Relaxed structures: P63/mmc Mg(10-10) on P42/mnm RuO2(110)

6 cells of Mg(10-10) on 5 of RuO2(110), with [1-210] along [1-10]; the film is strained by +0.6% and −1.0% in the plane and +0.1% along its normal. The learned potential PET-MAD placed the film on the substrate, for up to three pairs of terminations. DFT then relaxed up to 6 Å on each side of the interface, with the rest of the substrate held and the rest of the film rigid, and the same atoms of each slab alone.

The strained slab of P63/mmc Mg(10-10) alone (Mg60), relaxed in r2SCAN+rVV10:
60
Lattice="0 6.3195 0 -15.5512 0 0 0 0 25.6" pbc="T T F"
Mg -14.08 1.569 6.893
Mg -8.896 1.568 6.892
Mg -3.713 1.569 6.891
Mg -14.081 4.728 6.892
Mg -8.896 4.728 6.893
Mg -3.714 4.728 6.891
Mg -11.489 3.148 7.664
Mg -6.305 3.148 7.667
Mg -1.122 3.148 7.663
Mg -11.489 6.308 7.664
Mg -6.305 6.308 7.665
Mg -1.123 6.308 7.663
Mg -14.085 3.149 9.627
Mg -8.901 3.148 9.627
Mg -3.717 3.148 9.627
Mg -14.085 6.308 9.627
Mg -8.901 6.308 9.627
Mg -3.718 6.308 9.627
Mg -11.494 1.569 10.47
Mg -6.31 1.569 10.472
Mg -1.127 1.569 10.47
Mg -11.494 4.728 10.471
Mg -6.31 4.728 10.471
Mg -1.126 4.728 10.47
Mg -14.088 1.568 12.345
Mg -8.905 1.568 12.345
Mg -3.721 1.568 12.345
Mg -14.088 4.728 12.345
Mg -8.905 4.728 12.345
Mg -3.721 4.728 12.345
Mg -11.497 3.148 13.252
Mg -6.313 3.148 13.252
Mg -1.129 3.148 13.252
Mg -11.497 6.307 13.252
Mg -6.313 6.307 13.252
Mg -1.129 6.307 13.252
Mg -14.085 3.147 15.107
Mg -8.901 3.147 15.107
Mg -3.717 3.147 15.107
Mg -14.085 6.307 15.107
Mg -8.901 6.307 15.107
Mg -3.717 6.307 15.107
Mg -11.494 1.567 15.957
Mg -6.31 1.567 15.957
Mg -1.126 1.567 15.957
Mg -11.494 4.727 15.957
Mg -6.31 4.727 15.957
Mg -1.126 4.727 15.957
Mg -14.083 1.564 17.882
Mg -8.9 1.564 17.882
Mg -3.716 1.564 17.882
Mg -14.083 4.724 17.882
Mg -8.9 4.724 17.882
Mg -3.716 4.724 17.882
Mg -11.491 3.145 18.649
Mg -6.307 3.145 18.649
Mg -1.124 3.145 18.649
Mg -11.491 6.304 18.649
Mg -6.307 6.304 18.649
Mg -1.124 6.304 18.649
